Relaxed crystal structures

K2NiP2 (Cmcm), relaxed in HSE06:
{"group": "Cmcm", "cell": {"a": 6.433, "b": 13.745, "c": 5.604}, "sites": [["K", "4c", 0, 0.213, 0.25], ["K", "4c", 0, 0.5835, 0.25], ["Ni", "4a", 0, 0, 0], ["P", "8g", 0.1686, 0.8998, 0.25]]}

Na4Ba3P4 (Immm), relaxed in HSE06:
{"group": "Immm", "cell": {"a": 4.818, "b": 7.496, "c": 15.865}, "sites": [["Na", "8l", 0, 0.2992, 0.3241], ["Ba", "2a", 0, 0, 0], ["Ba", "4j", 0.5, 0, 0.3739], ["P", "4h", 0, 0.1515, 0.5], ["P", "4i", 0, 0, 0.2075]]}

RbZn4P3 (P4/mmm), relaxed in HSE06:
{"group": "P4/mmm", "cell": {"a": 4.07, "c": 10.201}, "sites": [["Rb", "1a", 0, 0, 0], ["Zn", "4i", 0, 0.5, 0.3445], ["P", "1b", 0, 0, 0.5], ["P", "2h", 0.5, 0.5, 0.2183]]}

KMgP (P4/nmm), relaxed in HSE06:
{"group": "P4/nmm", "origin": 2, "cell": {"a": 4.444, "c": 7.577}, "sites": [["K", "2c", 0.25, 0.25, 0.359], ["Mg", "2a", 0.75, 0.25, 0], ["P", "2c", 0.25, 0.25, 0.8147]]}

AlSiP (R3m), relaxed in HSE06:
{"group": "R3m", "cell": {"a": 3.854, "c": 28.659}, "sites": [["Al", "3a", 0, 0, 0], ["Al", "3a", 0, 0, 0.4445], ["Si", "3a", 0, 0, 0.2194], ["Si", "3a", 0, 0, 0.9133], ["P", "3a", 0, 0, 0.1397], ["P", "3a", 0, 0, 0.3623]]}

AlSiP (P3m1), relaxed in HSE06:
{"group": "P3m1", "cell": {"a": 3.86, "c": 9.528}, "sites": [["Si", "1a", 0, 0, 0], ["Al", "1a", 0, 0, 0.2599], ["P", "1b", "1/3", "2/3", 0.3465], ["Al", "1b", "1/3", "2/3", 0.5932], ["P", "1c", "2/3", "1/3", 0.6784], ["Si", "1c", "2/3", "1/3", 0.9183]]}

RbZn4P3 (R-3m), relaxed in HSE06:
{"group": "R-3m", "cell": {"a": 4.057, "c": 35.359}, "sites": [["Rb", "3b", 0, 0, 0.5], ["Zn", "6c", 0, 0, 0.3046], ["Zn", "6c", 0, 0, 0.0838], ["P", "3a", 0, 0, 0], ["P", "6c", 0, 0, 0.2378]]}
